Relaxed structures from a DFT study of these cases:
- W on In's site with added H near the interface of amorphous HfO2 on amorphous In3GaZn2O8
- W on In's site near the interface of amorphous HfO2 on amorphous In3GaZn2O8

They can include metastable forms and reference structures, such as a clean host or a free molecule. Learned potentials proposed many of the starting structures, and made any amorphous part.

A periodic cell (Ga10HHf40In29O160WZn20, charge +4), relaxed in r2SCAN:
261
Lattice="11 0 0 0 11 0 0 0 26.6804" pbc="T T T"
O 7.89 0.944 0.03
In 1.722 9.226 0.259
O 4.345 5.699 0.367
O 5.059 10.991 0.533
Ga 0.849 4.053 0.744
O 3.454 8.225 0.775
In 9.649 1.803 0.928
O 10.528 5.376 0.94
Zn 5.04 1.867 1.022
O 0.406 7.764 1.167
Zn 6.925 7.392 1.444
O 6.977 5.287 1.472
O 7.433 9.6 1.495
O 8.868 7.314 1.717
In 9.641 9.367 1.795
O 0.576 2.595 1.925
In 4.869 9.469 1.948
O 0.73 10.178 1.947
In 1.887 0.925 1.954
O 1.944 5 2.032
Zn 7.221 0.424 2.13
In 3.658 6.481 2.133
In 8.873 5.221 2.323
O 3.55 2.16 2.373
Zn 5.848 4.101 2.432
Ga 0.734 6.414 2.418
O 9.252 0.381 2.457
O 6.334 2.247 2.53
O 9.13 3.175 2.79
O 5.392 7.58 2.81
O 3.159 10.403 2.974
Zn 2.985 3.754 3.289
O 2.118 7.252 3.39
O 5.826 10.684 3.518
O 4.568 4.99 3.563
Zn 4.332 0.903 3.721
O 10.547 5.794 3.698
In 1.609 9.2 3.724
Zn 7.707 2.389 3.892
O 10.326 9.073 3.949
In 10.968 3.428 3.952
O 0.699 1.319 4.245
O 7.948 5.59 4.288
In 10.009 0.131 4.459
In 5.842 6.524 4.64
In 9.277 7.347 4.614
O 8.064 0.676 4.879
O 1.866 3.776 4.898
O 7.322 8.028 4.997
In 6.683 9.914 5.237
O 3.596 1.398 5.405
O 7.087 3.082 5.646
O 9.835 3.602 5.743
O 1.927 9.193 5.833
Ga 8.152 4.604 5.874
O 3.994 6.905 5.856
In 1.618 1.423 6.121
In 2.721 5.252 6.093
O 6.382 5.433 6.393
O 10.756 0.098 6.53
O 10.014 7.806 6.535
O 4.849 9.702 6.485
Ga 3.445 8.476 6.606
Ga 4.321 0.456 6.789
In 7.731 1.418 6.818
Zn 5.517 3.564 6.815
Zn 0.283 9.209 6.859
O 7.583 10.338 7.096
O 1.096 5.632 7.328
O 5.673 1.519 7.368
O 3.844 4.199 7.471
In 10.733 4.074 7.628
O 8.842 5.198 7.603
O 2.794 0.443 7.8
O 0.847 2.321 7.914
Ga 9.313 6.968 7.948
Zn 6.337 6.318 7.99
O 8.861 2.113 8.37
In 10.418 0.642 8.545
O 3.024 8.212 8.493
O 7.714 7.515 8.683
Zn 1.555 6.726 8.819
O 6.286 3.714 8.921
In 7.183 9.576 8.908
O 0.471 9.666 8.897
Zn 5.689 1.827 9.305
In 2.472 10.104 9.335
Zn 2.098 2.164 9.391
O 10.604 7.12 9.382
In 4.303 4.506 9.53
In 8.197 3.762 9.598
O 5.423 6.335 9.664
O 9.043 10.137 9.685
O 10.232 4.351 9.781
O 3.992 2.471 9.865
O 6.599 0.356 10.068
O 2.733 5.849 10.117
Ga 10.313 8.891 10.237
O 10.483 1.169 10.547
In 3.969 7.566 10.582
O 2.204 0.63 10.678
O 6.213 8.862 10.652
Ga 9.88 5.999 10.823
O 3.925 9.681 10.979
In 8.489 0.723 11.098
O 1.666 3.179 11.105
O 8.101 5.309 11.147
In 6.99 7.017 11.067
O 9.057 7.744 11.266
O 1.818 7.895 11.375
O 8.486 2.767 11.551
In 10.666 3.032 11.62
Ga 5.729 10.439 11.618
H 3.257 9.87 11.697
In 3.608 2.101 11.913
Zn 0.805 0.333 11.97
O 4.032 4.268 11.981
In 2.039 5.022 11.991
O 10.836 9.492 12.034
O 10.912 5.378 12.193
O 5.485 1.174 12.374
O 5.183 6.918 12.404
O 7.697 10.556 12.643
Zn 8.061 4.159 12.895
O 2.198 9.924 12.899
W 1.318 8.339 13.069
In 8.983 8.885 13.059
O 10.809 1.508 13.166
Ga 4.964 5.233 13.211
O 2.145 6.606 13.513
O 5.187 9.955 13.533
O 2.705 1.378 13.589
O 6.373 4.206 13.71
O 10.685 7.674 13.809
O 1.21 3.995 13.89
O 7.612 7.63 13.891
Zn 5.75 8.127 13.951
Hf 6.31 0.544 14.268
O 9.27 4.591 14.322
Zn 3.366 10.65 14.297
Hf 0.044 5.604 14.417
Hf 1.214 2.157 14.709
Zn 9.868 0.782 14.848
O 4.292 5.338 14.948
O 1.968 8.528 14.915
O 5.118 1.976 15.114
O 8.106 0.374 15.22
O 0.555 10.985 15.358
Zn 8.201 6.753 15.511
Hf 3.097 6.935 15.589
O 4.825 8.056 15.625
O 10.436 2.498 15.69
Hf 5.785 3.912 15.73
O 1.463 5.784 15.993
O 7.477 2.76 16.219
O 9.951 6.006 16.193
O 3.123 10.706 16.206
O 5.862 10.821 16.159
O 2.44 2.423 16.276
O 6.962 5.433 16.343
Hf 9.191 3.92 16.421
Hf 1.333 9.763 16.708
Hf 4.296 1.245 16.9
O 7.603 7.984 16.97
Hf 5.763 8.974 17.2
Hf 7.761 0.905 17.263
O 4.712 3.438 17.337
O 2.528 7.809 17.4
O 10.797 8.307 17.366
O 0.035 4.142 17.633
O 9.466 10.695 17.585
Hf 0.576 6.42 17.759
Hf 1.912 3.339 17.963
O 8.551 4.645 18.204
O 5.942 1.306 18.297
O 9.138 2.066 18.25
Hf 7.025 6.044 18.344
Hf 9.005 8.822 18.305
O 5.275 7.408 18.386
O 4.456 9.947 18.505
O 7.201 10.048 18.485
O 1.277 10.705 18.47
O 3.328 1.934 18.692
O 2.124 5.18 18.768
O 0.818 2.135 19.131
Hf 10.422 0.562 19.242
O 5.944 4.864 19.381
Hf 3.563 8.156 19.4
Hf 5.225 3.034 19.456
Hf 9.957 3.671 19.459
O 10.606 5.875 19.535
O 8.301 7.209 19.459
O 1.424 7.707 19.753
O 9.981 9.506 19.956
Hf 5.884 10.722 20.047
Hf 2.473 0.675 20.1
O 6.789 2.44 20.52
O 4.486 1.033 20.728
O 9.764 1.933 20.712
O 8.646 4.52 20.747
Hf 1.472 5.774 20.696
O 3.582 6.594 20.674
O 2.676 9.701 20.731
O 5.053 9.053 20.897
O 0.597 0.183 21
O 0.427 3.984 21.044
O 4.255 3.688 21.145
Hf 9.238 6.362 21.162
Hf 0.66 9.072 21.208
O 7.314 10.66 21.39
O 2.264 1.919 21.721
O 0.056 6.973 21.907
Hf 7.455 3.467 22.023
Hf 0.276 2.129 22.085
O 7.974 7.622 22.105
Hf 4.378 5.485 22.218
O 6.387 5.189 22.418
O 2.236 5.625 22.564
Hf 3.88 9.115 22.594
Hf 4.124 2.139 22.654
Hf 8.159 9.533 22.696
O 1.929 8.555 22.826
O 10.173 9.401 22.796
O 4.181 0.007 23.122
O 8.839 5.373 23.114
O 6.164 2.341 23.28
O 8.869 2.599 23.301
O 4.775 7.357 23.291
O 4.016 4.044 23.627
O 0.58 0.651 23.727
O 0.424 3.23 23.817
Hf 7.241 6.574 23.827
Hf 1.342 6.858 23.855
O 7.246 8.628 24.304
O 8.589 10.906 24.307
Hf 9.719 4.179 24.546
O 3.201 1.814 24.561
Hf 7.487 1.704 24.716
Hf 10.492 10.231 24.697
O 6.121 0.164 24.947
O 10.916 5.892 24.923
O 3.709 9.173 24.887
O 5.742 5.783 25.025
O 2.788 6.284 25.093
Hf 4.116 0.094 25.258
Hf 1.174 1.877 25.258
O 0.567 8.477 25.261
O 8.062 3.489 25.542
Hf 3.867 4.293 25.598
O 8.381 6.268 25.556
Hf 4.469 7.36 25.609
Hf 7.274 9.854 26.087
O 10.845 0.541 26.214
O 10.613 3.111 26.205
O 5.329 3.125 26.315
O 2.185 3.477 26.299
Zn 6.779 4.697 26.32
O 9.286 9.113 26.251
Hf 10.038 7.084 26.366
O 2.381 0.284 26.522
O 6.006 8.28 26.611

A periodic cell (Ga10HHf40In29O160WZn20, charge +4), relaxed in r2SCAN:
261
Lattice="11 0 0 0 11 0 0 0 26.6804" pbc="T T T"
O 7.892 0.959 0.011
In 1.715 9.227 0.25
O 4.336 5.706 0.36
O 5.072 10.975 0.516
Ga 0.835 4.056 0.731
O 3.449 8.231 0.766
In 9.642 1.8 0.932
O 10.507 5.377 0.928
Zn 5.063 1.851 1.022
O 0.389 7.769 1.165
Zn 6.92 7.382 1.44
O 6.977 5.276 1.463
O 7.415 9.613 1.496
O 8.853 7.318 1.772
In 9.627 9.369 1.79
In 1.891 0.93 1.936
O 0.573 2.594 1.916
O 0.715 10.191 1.922
O 1.936 5.007 2.004
In 4.874 9.469 1.953
In 3.651 6.483 2.13
Zn 7.211 0.41 2.19
In 8.866 5.197 2.322
O 3.565 2.144 2.369
Zn 5.851 4.088 2.426
Ga 0.721 6.409 2.41
O 9.234 0.379 2.463
O 6.35 2.236 2.539
O 9.127 3.155 2.808
O 5.387 7.573 2.798
O 3.152 10.403 2.947
Zn 2.986 3.751 3.249
O 2.103 7.256 3.371
O 4.57 4.981 3.545
O 5.811 10.671 3.551
Zn 4.306 0.882 3.748
O 10.535 5.778 3.686
In 1.59 9.206 3.684
Zn 7.699 2.381 3.93
O 10.317 9.072 3.935
In 10.977 3.412 3.961
O 0.688 1.298 4.246
O 7.925 5.561 4.289
In 9.985 0.123 4.457
In 5.833 6.513 4.637
In 9.25 7.339 4.56
O 1.883 3.788 4.849
O 8.04 0.646 4.918
O 7.308 8.021 4.982
In 6.662 9.894 5.293
O 3.57 1.367 5.437
O 7.082 3.057 5.694
O 9.825 3.574 5.739
O 3.967 6.898 5.783
O 1.912 9.248 5.782
Ga 8.138 4.583 5.877
In 1.59 1.281 6.133
In 2.75 5.212 6.073
O 6.373 5.445 6.416
O 10.711 0.057 6.519
O 9.973 7.761 6.5
O 4.807 9.694 6.459
Ga 3.408 8.46 6.551
Ga 4.32 0.445 6.827
Zn 0.264 9.154 6.803
In 7.731 1.378 6.866
Zn 5.526 3.569 6.886
O 7.537 10.303 7.186
O 1.104 5.545 7.283
O 5.666 1.52 7.396
O 3.864 4.264 7.544
In 10.743 4.013 7.612
O 8.814 5.132 7.614
O 2.801 0.429 7.859
O 0.841 2.248 7.914
Ga 9.256 6.914 7.904
Zn 6.306 6.301 8.035
O 8.87 2.054 8.429
O 2.946 8.109 8.381
In 10.45 0.575 8.565
Zn 1.56 6.682 8.724
O 7.703 7.49 8.735
O 0.554 9.64 8.785
O 6.276 3.721 8.955
In 7.289 9.54 9.05
Zn 5.725 1.809 9.336
Zn 2.165 2.035 9.347
O 10.582 6.982 9.257
In 2.561 10.013 9.367
In 8.203 3.785 9.572
In 4.298 4.5 9.614
O 5.454 6.351 9.738
O 9.206 10.054 9.746
O 10.256 4.324 9.764
O 4.02 2.435 9.873
O 6.667 0.346 10.083
Ga 10.515 8.722 10.094
O 2.669 5.955 10.209
O 4.344 9.542 10.427
O 10.548 1.091 10.591
In 3.959 7.549 10.585
O 2.268 0.512 10.743
Ga 9.947 5.969 10.849
O 1.702 3.132 11.022
In 8.522 0.706 11.094
O 8.143 5.357 11.127
O 6.855 9.034 11.142
In 7.006 7.021 11.22
O 1.089 8.211 11.197
O 9.389 7.754 11.334
O 8.482 2.78 11.512
In 10.676 3.013 11.5
Ga 5.599 10.416 11.552
In 3.585 2.055 11.914
O 4.043 4.256 11.928
In 2.025 4.965 12.001
Zn 0.883 0.407 12.056
O 5.485 1.152 12.339
O 10.867 5.19 12.261
O 5.117 6.937 12.402
O 2.801 9.417 12.818
Zn 8.003 4.145 12.862
O 8.161 10.845 12.943
W 1.355 8.443 13.039
In 8.952 8.883 13.02
O 10.974 9.774 13.006
O 10.802 1.661 13.177
Ga 4.891 5.25 13.208
O 2.157 6.738 13.315
O 2.563 1.149 13.484
O 5.38 9.998 13.518
O 6.286 4.188 13.675
O 7.561 7.568 13.738
O 1.539 3.948 13.806
Zn 5.728 8.13 13.932
O 10.591 7.422 14.022
Hf 6.394 0.613 14.278
Zn 3.514 10.583 14.255
Zn 9.778 0.568 14.415
O 8.944 4.832 14.374
Hf 10.989 5.173 14.501
Hf 1.233 2.144 14.722
H 10.657 7.738 14.941
O 4.26 5.423 14.951
O 1.705 8.606 14.994
O 5.065 1.979 15.074
O 8.162 0.446 15.349
O 10.668 3.292 15.408
Zn 8.181 6.62 15.352
O 0.405 0.29 15.519
Hf 3 7.026 15.558
O 4.731 8.155 15.562
Hf 5.727 3.924 15.704
O 1.443 5.78 15.94
O 3.067 10.732 16.132
O 5.859 10.849 16.121
O 7.412 2.767 16.195
O 2.438 2.418 16.293
O 9.933 5.959 16.294
O 6.963 5.385 16.377
Hf 9.056 3.992 16.532
Hf 1.242 9.89 16.676
Hf 4.286 1.237 16.893
O 7.598 7.973 16.883
Hf 5.765 8.988 17.146
Hf 7.782 0.928 17.289
O 4.691 3.428 17.323
O 10.78 8.33 17.289
O 2.526 7.774 17.395
O 0.043 4.161 17.735
Hf 0.555 6.407 17.733
O 9.468 10.707 17.656
Hf 1.921 3.354 17.983
O 9.227 2.155 18.09
O 5.94 1.311 18.294
O 8.505 4.676 18.309
Hf 6.972 6.088 18.342
O 5.269 7.44 18.345
Hf 8.988 8.81 18.274
O 4.445 9.971 18.448
O 7.189 10.035 18.443
O 1.295 10.707 18.492
O 3.34 1.934 18.694
O 2.133 5.2 18.769
O 0.856 2.122 19.156
Hf 10.45 0.559 19.255
Hf 5.223 3.045 19.447
O 5.889 4.9 19.366
O 8.266 7.238 19.449
Hf 3.539 8.176 19.37
Hf 9.971 3.696 19.489
O 10.598 5.921 19.547
O 1.423 7.729 19.748
O 9.999 9.476 19.936
Hf 5.874 10.714 20.017
Hf 2.481 0.694 20.112
O 6.818 2.497 20.485
O 4.503 1.044 20.726
O 9.756 1.933 20.668
Hf 1.47 5.801 20.684
O 3.581 6.623 20.661
O 2.677 9.713 20.724
O 8.682 4.543 20.804
O 5.046 9.06 20.862
O 0.591 0.186 21.012
O 0.438 3.99 21.038
O 4.257 3.691 21.142
Hf 9.228 6.402 21.163
Hf 0.656 9.077 21.205
O 7.321 10.672 21.344
O 2.26 1.925 21.734
O 0.052 6.989 21.913
Hf 7.441 3.496 22.025
Hf 0.267 2.134 22.083
O 7.95 7.649 22.098
Hf 4.372 5.499 22.205
O 6.381 5.215 22.408
O 2.236 5.642 22.551
Hf 3.88 9.117 22.579
Hf 4.126 2.149 22.656
Hf 8.147 9.559 22.682
O 1.932 8.563 22.823
O 10.159 9.412 22.789
O 4.179 0.009 23.111
O 8.83 5.421 23.141
O 6.166 2.348 23.265
O 8.882 2.617 23.273
O 4.783 7.367 23.276
O 4.016 4.056 23.62
O 0.567 0.661 23.721
O 0.431 3.239 23.806
Hf 7.224 6.605 23.831
Hf 1.336 6.869 23.85
O 7.235 8.662 24.295
O 8.588 10.929 24.289
Hf 9.723 4.186 24.528
O 3.202 1.821 24.556
Hf 7.493 1.713 24.707
Hf 10.479 10.239 24.693
O 6.117 0.187 24.934
O 10.907 5.902 24.922
O 3.708 9.176 24.876
O 5.731 5.789 25.019
O 2.783 6.291 25.082
Hf 4.113 0.096 25.248
Hf 1.171 1.88 25.254
O 0.555 8.485 25.253
O 8.054 3.511 25.508
Hf 3.865 4.298 25.595
O 8.352 6.314 25.576
Hf 4.461 7.367 25.612
Hf 7.255 9.873 26.093
O 10.843 0.546 26.209
O 10.602 3.112 26.194
O 5.323 3.131 26.324
O 2.176 3.483 26.287
Zn 6.774 4.707 26.309
O 9.272 9.125 26.253
Hf 10.027 7.089 26.361
O 2.381 0.289 26.509
O 6.01 8.276 26.603

A periodic cell (Ga10HHf40In29O160WZn20, charge +4), relaxed in r2SCAN:
261
Lattice="11 0 0 0 11 0 0 0 26.6804" pbc="T T T"
O 7.906 0.935 0.013
In 1.731 9.22 0.267
O 4.366 5.696 0.361
O 5.076 10.976 0.525
Ga 0.848 4.052 0.749
O 3.471 8.224 0.761
In 9.644 1.803 0.94
O 10.525 5.371 0.941
Zn 5.053 1.85 1.033
O 0.417 7.757 1.164
Zn 6.927 7.38 1.438
O 6.987 5.28 1.466
O 7.427 9.603 1.494
O 8.87 7.312 1.693
In 9.632 9.369 1.792
O 0.584 2.591 1.932
O 0.718 10.179 1.936
In 1.887 0.921 1.955
O 1.951 5.008 2.015
In 4.873 9.468 1.955
In 3.66 6.479 2.123
Zn 7.215 0.408 2.17
In 8.877 5.217 2.327
O 3.563 2.138 2.381
Zn 5.861 4.09 2.426
Ga 0.734 6.41 2.422
O 9.239 0.381 2.468
O 6.359 2.238 2.522
O 9.132 3.168 2.794
O 5.396 7.575 2.794
O 3.15 10.39 2.957
Zn 2.992 3.749 3.263
O 2.119 7.256 3.379
O 4.575 4.981 3.539
O 5.812 10.674 3.541
O 10.536 5.805 3.696
In 1.586 9.199 3.708
Zn 4.302 0.873 3.752
Zn 7.71 2.383 3.909
O 10.304 9.065 3.928
In 10.969 3.405 3.959
O 0.678 1.296 4.257
O 7.929 5.588 4.281
In 9.982 0.111 4.471
In 5.825 6.524 4.63
In 9.26 7.347 4.611
O 1.866 3.788 4.849
O 8.04 0.656 4.905
O 7.305 8.027 4.997
In 6.649 9.9 5.284
O 3.555 1.356 5.432
O 7.063 3.079 5.65
O 9.805 3.599 5.724
O 3.958 6.9 5.789
O 1.894 9.235 5.803
Ga 8.124 4.604 5.87
In 1.586 1.32 6.143
In 2.7 5.242 6.066
O 6.357 5.448 6.395
O 10.719 0.065 6.532
O 9.972 7.828 6.531
O 4.797 9.685 6.473
Ga 3.393 8.454 6.569
Ga 4.293 0.433 6.829
In 7.692 1.406 6.837
Zn 5.491 3.57 6.807
Zn 0.287 9.185 6.89
O 7.502 10.335 7.166
O 1.061 5.574 7.285
O 5.633 1.534 7.368
O 3.831 4.23 7.471
In 10.702 4.03 7.605
O 8.805 5.204 7.595
O 2.777 0.421 7.863
O 0.838 2.285 7.912
Ga 9.256 6.98 7.931
Zn 6.292 6.335 7.992
O 8.868 2.16 8.327
O 2.903 8.113 8.385
In 10.397 0.64 8.537
O 7.663 7.533 8.719
Zn 1.517 6.686 8.757
O 6.25 3.734 8.913
O 0.505 9.694 8.901
In 7.189 9.588 9.024
Zn 5.677 1.833 9.304
O 10.585 7.114 9.296
Zn 2.119 2.057 9.376
In 2.536 10.02 9.392
In 4.282 4.499 9.527
In 8.168 3.802 9.555
O 10.216 4.365 9.745
O 5.412 6.372 9.686
O 9.085 10.169 9.678
O 3.982 2.466 9.876
O 6.591 0.379 10.075
O 2.684 5.806 10.136
Ga 10.361 8.902 10.202
O 10.466 1.2 10.522
O 4.268 9.516 10.48
In 3.874 7.505 10.572
O 2.272 0.542 10.762
Ga 9.898 6.023 10.773
In 8.46 0.732 11.113
O 1.653 3.111 11.085
O 8.103 5.357 11.118
In 6.972 7.044 11.108
O 1.663 7.963 11.132
O 6.794 9.058 11.118
O 9.208 7.755 11.256
O 8.434 2.801 11.492
In 10.622 3.078 11.527
Ga 5.533 10.41 11.55
Zn 0.769 0.424 11.925
In 3.58 2.043 11.919
O 4.021 4.224 12.022
In 2.034 4.934 12.005
O 10.921 5.364 12.144
O 10.912 9.58 12.052
O 5.47 1.139 12.356
O 5.13 6.904 12.398
Zn 8.013 4.176 12.842
W 1.31 8.32 12.866
O 8.077 10.837 12.941
In 8.953 8.919 12.992
O 10.771 1.624 13.104
O 2.515 9.565 13.063
Ga 4.936 5.227 13.233
O 2.167 6.707 13.404
O 5.247 9.96 13.493
O 2.609 1.28 13.566
O 6.359 4.227 13.742
O 7.599 7.627 13.831
O 10.684 7.661 13.755
O 1.229 4.033 13.877
Zn 5.733 8.13 13.907
Hf 6.338 0.532 14.267
O 9.211 4.638 14.271
Zn 3.431 10.67 14.341
Hf 10.984 5.608 14.353
Zn 9.68 0.933 14.623
Hf 1.155 2.175 14.691
O 4.274 5.342 14.986
O 5.133 1.98 15.106
O 1.601 8.494 15.177
O 0.401 0.143 15.267
O 8.061 0.415 15.398
H 0.775 8.017 15.373
Zn 8.187 6.772 15.458
O 10.369 2.578 15.626
Hf 3.118 6.916 15.642
O 4.776 8.106 15.588
Hf 5.79 3.904 15.762
O 1.413 5.836 15.91
O 5.718 10.765 16.079
O 9.932 6.034 16.153
O 2.963 10.711 16.22
O 2.393 2.39 16.26
O 7.471 2.814 16.303
O 6.97 5.454 16.348
Hf 9.185 4.002 16.405
Hf 1.062 10.037 16.715
Hf 4.268 1.213 16.877
O 7.657 8.018 16.936
Hf 5.808 8.976 17.166
Hf 7.817 0.961 17.339
O 4.644 3.408 17.323
O 10.874 8.303 17.363
O 2.681 7.484 17.506
O 0.067 4.156 17.606
O 9.651 10.689 17.591
Hf 0.663 6.394 17.78
Hf 1.929 3.301 17.973
O 8.597 4.66 18.213
O 5.931 1.292 18.261
O 9.175 2.051 18.325
Hf 7.064 6.052 18.344
Hf 9.057 8.827 18.293
O 5.369 7.421 18.387
O 7.277 10.095 18.439
O 4.506 9.918 18.481
O 1.279 10.789 18.54
O 3.322 1.879 18.689
O 2.138 5.109 18.815
O 0.807 2.184 19.192
Hf 10.432 0.569 19.341
O 5.963 4.833 19.312
Hf 5.228 3.016 19.444
O 8.356 7.227 19.444
Hf 3.615 8.12 19.394
Hf 10.007 3.692 19.47
O 10.646 5.872 19.539
O 1.462 7.694 19.757
O 10.008 9.498 19.976
Hf 5.907 10.716 20.031
Hf 2.495 0.673 20.15
O 6.812 2.424 20.484
O 4.517 1.023 20.729
O 8.656 4.535 20.73
Hf 1.506 5.766 20.718
O 3.632 6.572 20.671
O 2.707 9.69 20.724
O 9.772 1.964 20.776
O 5.093 9.057 20.898
O 0.621 0.183 21.059
O 4.294 3.681 21.145
O 0.423 4.016 21.099
Hf 9.273 6.364 21.167
Hf 0.693 9.058 21.222
O 7.364 10.651 21.346
O 2.289 1.942 21.743
O 0.09 6.979 21.913
Hf 7.495 3.44 21.996
Hf 0.298 2.155 22.128
O 7.994 7.619 22.089
Hf 4.417 5.476 22.234
O 6.425 5.167 22.406
O 2.275 5.633 22.577
Hf 3.913 9.112 22.595
Hf 4.154 2.14 22.669
Hf 8.187 9.53 22.681
O 1.963 8.553 22.83
O 10.198 9.392 22.804
O 4.19 0.01 23.118
O 8.879 5.384 23.105
O 6.197 2.332 23.258
O 8.897 2.61 23.312
O 4.813 7.35 23.28
O 4.044 4.036 23.634
O 0.593 0.661 23.747
O 0.449 3.246 23.85
Hf 7.266 6.569 23.817
Hf 1.363 6.861 23.869
O 7.274 8.627 24.29
O 8.606 10.91 24.289
O 3.223 1.816 24.573
Hf 9.726 4.195 24.564
Hf 7.511 1.701 24.714
Hf 10.502 10.235 24.705
O 6.133 0.167 24.936
O 10.942 5.894 24.938
O 3.743 9.165 24.871
O 5.764 5.777 25.012
O 2.809 6.28 25.095
Hf 4.129 0.088 25.26
Hf 1.186 1.874 25.283
O 0.584 8.482 25.261
O 8.069 3.487 25.546
O 8.406 6.245 25.538
Hf 3.874 4.285 25.608
Hf 4.495 7.354 25.605
Hf 7.28 9.858 26.084
O 10.853 0.539 26.228
O 10.616 3.106 26.217
O 9.293 9.115 26.247
O 5.333 3.12 26.33
O 2.195 3.473 26.314
Zn 6.78 4.688 26.319
Hf 10.045 7.086 26.372
O 2.393 0.276 26.521
O 6.033 8.268 26.593
